Relaxed structures: Fm-3m Li2O(111) on R-3c Ga2O3(0001)

7 cells of Li2O(111) on 3 of Ga2O3(0001), with [3-1-2] along [10-10]; the film is strained by +1.1% and +1.1% in the plane and −0.4% along its normal. The learned potential PET-MAD placed the film on the substrate, for up to three pairs of terminations. DFT then relaxed up to 6 Å on each side of the interface, with the rest of the substrate held and the rest of the film rigid, and the same atoms of each slab alone.

The interface (48 Ga, 98 Li and 121 O atoms), relaxed in r2SCAN+rVV10:
267
Lattice="0 8.6351 0 -7.4782 -4.3175 0 0 0 48" pbc="T T F"
Ga -2.493 -1.439 6.593
Ga -4.986 2.878 6.593
Ga 0 2.878 6.593
O -5.712 -1.377 6.727
O -3.431 0.06 6.728
O -5.817 1.317 6.729
O -0.831 1.317 6.729
O -3.219 2.94 6.727
O -5.924 4.377 6.728
O -0.939 4.377 6.728
O -3.324 5.635 6.729
O -0.726 7.258 6.727
Ga -4.987 -2.879 7.617
Ga -2.494 1.438 7.617
Ga -0.001 5.756 7.617
Ga -4.986 0 7.97
Ga -0.001 0 7.97
Ga -2.493 4.318 7.97
O -6.526 -2.884 8.968
O -4.22 -1.541 8.967
O -6.703 0.106 8.967
O -1.718 0.107 8.967
O -4.033 1.434 8.968
O -6.713 2.776 8.967
O -1.727 2.776 8.967
O -4.21 4.424 8.967
O -1.54 5.751 8.968
Ga -2.494 -1.439 9.824
Ga -4.986 2.879 9.824
Ga -0.001 2.879 9.824
Ga -4.986 -2.878 10.386
Ga -2.493 1.44 10.386
Ga 0 5.757 10.386
O -5.966 -1.439 11.217
O -3.249 -0.129 11.217
O -5.742 1.568 11.217
O -0.756 1.568 11.217
O -3.473 2.878 11.217
O -5.742 4.188 11.217
O -0.756 4.188 11.217
O -3.249 5.886 11.217
O -0.98 7.196 11.217
Ga -4.986 0 12.042
Ga 0 0 12.042
Ga -2.493 4.318 12.042
Ga -2.493 -1.439 12.63
Ga -4.986 2.878 12.63
Ga 0 2.878 12.63
O -6.722 -3.008 13.454
O -4.229 -1.31 13.454
O -6.498 0 13.454
O -1.513 0 13.454
O -4.229 1.31 13.454
O -6.722 3.008 13.454
O -1.736 3.008 13.454
O -4.005 4.318 13.454
O -1.736 5.628 13.454
Ga -4.986 -2.878 14.279
Ga -2.493 1.439 14.279
Ga 0 5.757 14.279
Ga -4.986 0 14.867
Ga 0 0 14.867
Ga -2.493 4.318 14.867
O -5.742 -1.568 15.691
O -3.249 0.129 15.691
O -5.966 1.439 15.691
O -0.98 1.439 15.691
O -3.249 2.749 15.691
O -5.742 4.447 15.691
O -0.756 4.447 15.691
O -3.473 5.757 15.691
O -0.756 7.067 15.691
Ga -2.493 -1.439 16.515
Ga -4.986 2.878 16.515
Ga 0 2.878 16.515
Ga -4.986 -2.878 17.104
Ga -2.493 1.439 17.104
Ga 0 5.757 17.104
O -6.729 -2.752 17.912
O -4.001 -1.448 17.908
O -6.732 -0.129 17.907
O -1.729 -0.134 17.911
O -4.224 1.577 17.906
O -6.497 2.888 17.912
O -1.52 2.886 17.947
O -4.221 4.192 17.949
O -1.739 5.876 17.947
Ga -4.985 0 18.672
Ga 0 0.001 18.713
Ga -2.493 4.317 18.815
Ga -4.962 2.892 19.338
Ga -0.023 2.892 19.338
Ga -2.492 7.17 19.337
O -5.756 -1.338 20.088
O -3.441 0.001 20.09
O -5.759 1.337 20.089
O -0.774 1.319 20.165
O -3.237 3.001 20.221
O -5.949 4.33 20.164
O -0.98 4.333 20.22
O -3.262 5.622 20.22
O -0.753 7.306 20.164
Ga -5.008 -2.886 21.049
Ga -2.473 1.424 21.049
Ga -7.474 1.464 21.049
Ga -4.985 0.001 21.376
Ga 0 0.001 21.508
Ga -2.492 4.319 21.693
O -4.375 -1.538 22.296
O -6.623 0.242 22.296
O -3.958 1.299 22.297
O -6.574 -2.904 22.413
O -1.675 0.078 22.413
O -6.706 2.829 22.412
O -1.663 2.842 22.583
O -4.187 4.339 22.583
O -1.628 5.777 22.583
Ga -2.687 -1.357 22.991
Ga -7.31 -1.309 22.991
Ga -4.958 2.67 22.991
Li -5.13 -2.847 23.673
Li -2.446 1.301 23.676
Li -7.381 1.552 23.674
Li -7.477 -4.312 24.341
Li -1.39 3.112 24.706
Li -4.092 3.972 24.707
Li -1.995 5.886 24.713
O -3.307 -1.341 24.774
O -6.99 -0.775 24.773
Li -4.985 0.003 24.751
O -4.657 2.13 24.775
O -1.41 1.291 25.225
O -5.659 4.902 25.225
O -0.406 6.775 25.225
O -2.492 4.323 25.423
Li -7.057 -2.5 25.704
Li -1.777 -0.536 25.704
Li -6.118 3.053 25.704
Li -2.933 2.38 25.893
Li -0.586 4.91 25.891
Li -3.956 5.678 25.892
Li -3.582 -1.107 27.14
Li -6.649 -0.653 27.143
Li -1.384 1.245 27.119
Li -4.722 1.775 27.137
Li -5.711 4.903 27.119
Li -0.379 6.82 27.119
Li -2.491 4.324 27.223
O -7.094 -2.451 27.774
O -1.802 -0.593 27.773
O -4.984 0.005 27.775
O -2.896 2.443 27.802
O -6.057 3.061 27.773
O -0.66 4.913 27.802
O -3.918 5.614 27.802
Li -7.477 -4.312 28.431
Li -1.035 3.082 28.429
Li -4.294 3.681 28.429
Li -2.145 6.205 28.429
Li -5.322 -1.866 28.456
Li -3.195 0.648 28.455
Li -6.435 1.235 28.455
Li -7.121 -2.462 29.752
Li -1.779 -0.611 29.752
Li -4.984 0.006 29.752
Li -2.847 2.473 29.752
Li -6.052 3.09 29.752
Li -0.711 4.94 29.752
Li -3.916 5.557 29.752
O -7.477 -4.312 30.408
O -5.34 -1.845 30.408
O -3.203 0.622 30.408
O -6.408 1.239 30.408
O -1.067 3.09 30.408
O -4.272 3.706 30.408
O -2.135 6.174 30.408
Li -3.56 -1.228 31.064
Li -6.765 -0.611 31.064
Li -1.423 1.239 31.064
Li -4.628 1.856 31.064
Li -2.491 4.323 31.064
Li -5.696 4.94 31.064
Li -0.355 6.79 31.064
Li -7.477 -4.312 32.377
Li -5.34 -1.845 32.377
Li -3.203 0.622 32.377
Li -6.408 1.239 32.377
Li -1.067 3.09 32.377
Li -4.272 3.706 32.377
Li -2.135 6.174 32.377
O -3.56 -1.228 33.033
O -6.765 -0.611 33.033
O -1.423 1.239 33.033
O -4.628 1.856 33.033
O -2.491 4.323 33.033
O -5.696 4.94 33.033
O -0.355 6.79 33.033
Li -7.121 -2.462 33.689
Li -1.779 -0.611 33.689
Li -4.984 0.006 33.689
Li -2.847 2.473 33.689
Li -6.052 3.09 33.689
Li -0.711 4.94 33.689
Li -3.916 5.557 33.689
Li -3.56 -1.228 35.002
Li -6.765 -0.611 35.002
Li -1.423 1.239 35.002
Li -4.628 1.856 35.002
Li -2.491 4.323 35.002
Li -5.696 4.94 35.002
Li -0.355 6.79 35.002
O -7.121 -2.462 35.658
O -1.779 -0.611 35.658
O -4.984 0.006 35.658
O -2.847 2.473 35.658
O -6.052 3.09 35.658
O -0.711 4.94 35.658
O -3.916 5.557 35.658
Li -7.477 -4.312 36.315
Li -5.34 -1.845 36.315
Li -3.203 0.622 36.315
Li -6.408 1.239 36.315
Li -1.067 3.09 36.315
Li -4.272 3.706 36.315
Li -2.135 6.174 36.315
Li -7.118 -2.462 37.614
Li -1.777 -0.611 37.614
Li -4.981 0.005 37.614
Li -2.845 2.473 37.614
Li -6.05 3.089 37.614
Li -0.708 4.94 37.614
Li -3.913 5.557 37.614
O -7.475 -4.308 38.258
O -5.338 -1.841 38.258
O -3.201 0.627 38.258
O -6.406 1.243 38.258
O -1.065 3.094 38.258
O -4.27 3.711 38.258
O -2.133 6.178 38.258
Li -3.557 -1.229 38.909
Li -6.762 -0.612 38.909
Li -1.42 1.238 38.909
Li -4.625 1.855 38.909
Li -2.488 4.322 38.909
Li -5.693 4.939 38.909
Li -0.352 6.79 38.909
Li -7.474 -4.309 40.215
Li -5.338 -1.841 40.215
Li -3.201 0.626 40.215
Li -6.406 1.243 40.215
Li -1.064 3.093 40.215
Li -4.269 3.71 40.215
Li -2.133 6.177 40.215
O -3.558 -1.227 40.869
O -6.762 -0.61 40.869
O -1.421 1.24 40.869
O -4.626 1.857 40.869
O -2.489 4.324 40.869
O -5.694 4.941 40.869
O -0.352 6.791 40.869
Li -7.117 -2.461 41.487
Li -1.775 -0.611 41.487
Li -4.98 0.006 41.487
Li -2.843 2.473 41.487
Li -6.048 3.09 41.487
Li -0.707 4.94 41.487
Li -3.912 5.557 41.487

The strained slab of Fm-3m Li2O(111) alone (98 Li and 49 O atoms), relaxed in r2SCAN+rVV10:
147
Lattice="0 8.6351 0 -7.4782 -4.3175 0 0 0 30.24" pbc="T T F"
Li -7.474 -4.309 6.666
Li -5.337 -1.842 6.666
Li -3.2 0.625 6.666
Li -6.405 1.242 6.666
Li -1.064 3.092 6.666
Li -4.269 3.709 6.666
Li -2.132 6.176 6.666
O -3.558 -1.225 7.284
O -6.763 -0.608 7.284
O -1.421 1.243 7.284
O -4.626 1.859 7.284
O -2.49 4.326 7.284
O -5.694 4.943 7.284
O -0.353 6.794 7.284
Li -7.119 -2.459 7.939
Li -1.778 -0.609 7.939
Li -4.983 0.008 7.939
Li -2.846 2.475 7.939
Li -6.051 3.092 7.939
Li -0.709 4.942 7.939
Li -3.914 5.559 7.939
Li -3.558 -1.224 9.243
Li -6.763 -0.608 9.243
Li -1.422 1.243 9.243
Li -4.627 1.86 9.243
Li -2.49 4.327 9.243
Li -5.695 4.944 9.243
Li -0.353 6.794 9.243
O -7.12 -2.456 9.895
O -1.778 -0.606 9.895
O -4.983 0.011 9.895
O -2.847 2.478 9.895
O -6.051 3.095 9.895
O -0.71 4.945 9.895
O -3.915 5.562 9.895
Li -7.477 -4.309 10.539
Li -5.34 -1.841 10.539
Li -3.204 0.626 10.539
Li -6.409 1.243 10.539
Li -1.067 3.093 10.539
Li -4.272 3.71 10.539
Li -2.135 6.177 10.539
Li -7.121 -2.457 11.838
Li -1.779 -0.606 11.838
Li -4.984 0.011 11.838
Li -2.848 2.478 11.838
Li -6.053 3.094 11.838
Li -0.711 4.945 11.838
Li -3.916 5.562 11.838
O -7.477 -4.307 12.495
O -5.341 -1.84 12.495
O -3.204 0.627 12.495
O -6.409 1.244 12.495
O -1.067 3.094 12.495
O -4.272 3.711 12.495
O -2.135 6.178 12.495
Li -3.56 -1.223 13.151
Li -6.765 -0.606 13.151
Li -1.423 1.244 13.151
Li -4.628 1.861 13.151
Li -2.492 4.328 13.151
Li -5.697 4.945 13.151
Li -0.355 6.795 13.151
Li -7.477 -4.307 14.464
Li -5.341 -1.84 14.464
Li -3.204 0.627 14.464
Li -6.409 1.244 14.464
Li -1.067 3.094 14.464
Li -4.272 3.711 14.464
Li -2.135 6.178 14.464
O -3.56 -1.223 15.12
O -6.765 -0.606 15.12
O -1.423 1.244 15.12
O -4.628 1.861 15.12
O -2.492 4.328 15.12
O -5.697 4.945 15.12
O -0.355 6.795 15.12
Li -7.121 -2.457 15.776
Li -1.779 -0.606 15.776
Li -4.984 0.011 15.776
Li -2.848 2.478 15.776
Li -6.053 3.094 15.776
Li -0.711 4.945 15.776
Li -3.916 5.562 15.776
Li -3.56 -1.223 17.089
Li -6.765 -0.606 17.089
Li -1.423 1.244 17.089
Li -4.628 1.861 17.089
Li -2.492 4.328 17.089
Li -5.697 4.945 17.089
Li -0.355 6.795 17.089
O -7.121 -2.457 17.745
O -1.779 -0.606 17.745
O -4.984 0.011 17.745
O -2.848 2.478 17.745
O -6.053 3.094 17.745
O -0.711 4.945 17.745
O -3.916 5.562 17.745
Li -7.477 -4.307 18.402
Li -5.341 -1.84 18.402
Li -3.204 0.627 18.402
Li -6.409 1.244 18.402
Li -1.067 3.094 18.402
Li -4.272 3.711 18.402
Li -2.135 6.178 18.402
Li -7.119 -2.457 19.701
Li -1.777 -0.607 19.701
Li -4.982 0.01 19.701
Li -2.845 2.477 19.701
Li -6.05 3.094 19.701
Li -0.709 4.945 19.701
Li -3.914 5.561 19.701
O -7.475 -4.303 20.345
O -5.338 -1.836 20.345
O -3.202 0.631 20.345
O -6.407 1.248 20.345
O -1.065 3.099 20.345
O -4.27 3.715 20.345
O -2.133 6.183 20.345
Li -3.557 -1.224 20.996
Li -6.762 -0.607 20.996
Li -1.42 1.243 20.996
Li -4.625 1.86 20.996
Li -2.489 4.327 20.996
Li -5.694 4.944 20.996
Li -0.352 6.794 20.996
Li -7.475 -4.304 22.301
Li -5.338 -1.837 22.301
Li -3.201 0.631 22.301
Li -6.406 1.247 22.301
Li -1.065 3.098 22.301
Li -4.27 3.715 22.301
Li -2.133 6.182 22.301
O -3.558 -1.222 22.956
O -6.763 -0.605 22.956
O -1.421 1.245 22.956
O -4.626 1.862 22.956
O -2.49 4.329 22.956
O -5.695 4.946 22.956
O -0.353 6.796 22.956
Li -7.117 -2.456 23.574
Li -1.776 -0.606 23.574
Li -4.98 0.011 23.574
Li -2.844 2.478 23.574
Li -6.049 3.095 23.574
Li -0.707 4.945 23.574
Li -3.912 5.562 23.574
